Relaxed point defects in La2RuAl3 (P63/mmc)

Each is one defect in a periodic cell, named by the atoms that it adds and removes. Nearby atoms may have rearranged, and its site needn't be the most stable one. Unless it was free, the lattice is the bulk crystal's, which may come from another functional.

One interstitial H atom (Al18HLa12Ru6), relaxed in r2SCAN with the lattice free:
37
Lattice="-0.0007 0.0134 8.9293 8.6259 4.9864 0.0068 -8.622 4.9796 0.0081" pbc="T T T"
Ru -0.016 0.012 0.007
Ru -2.89 4.988 0.023
Ru 2.856 4.992 0.02
La 5.736 3.325 0.439
La -5.739 3.319 0.455
La -0.014 3.341 0.452
Al 1.328 0.782 2.233
Al 2.861 3.448 2.241
Al -0.003 8.418 2.244
Al -2.881 3.441 2.252
Al -4.233 5.756 2.263
Al -1.557 5.763 2.255
Al 1.524 5.765 2.253
Al 4.21 5.752 2.251
Al 7.273 5.76 2.259
La 2.901 8.246 4.045
La -0.012 3.336 4.059
La 5.742 3.331 4.057
Ru -2.888 4.989 4.487
Ru 2.86 5.001 4.485
Ru 8.591 5.005 4.473
La -2.886 1.675 4.905
La 2.891 1.745 4.902
La -0.038 6.635 4.905
H -7.106 4.82 5.072
Al -0.043 1.588 6.737
Al -4.238 4.225 6.71
Al -1.557 4.217 6.719
Al 1.52 4.232 6.718
Al 4.204 4.237 6.719
Al 7.257 4.234 6.716
Al -2.894 6.542 6.723
Al 2.855 6.553 6.726
Al 1.315 9.174 6.805
La 2.862 1.687 8.523
La -0.027 6.645 8.529
La 5.731 6.667 8.537
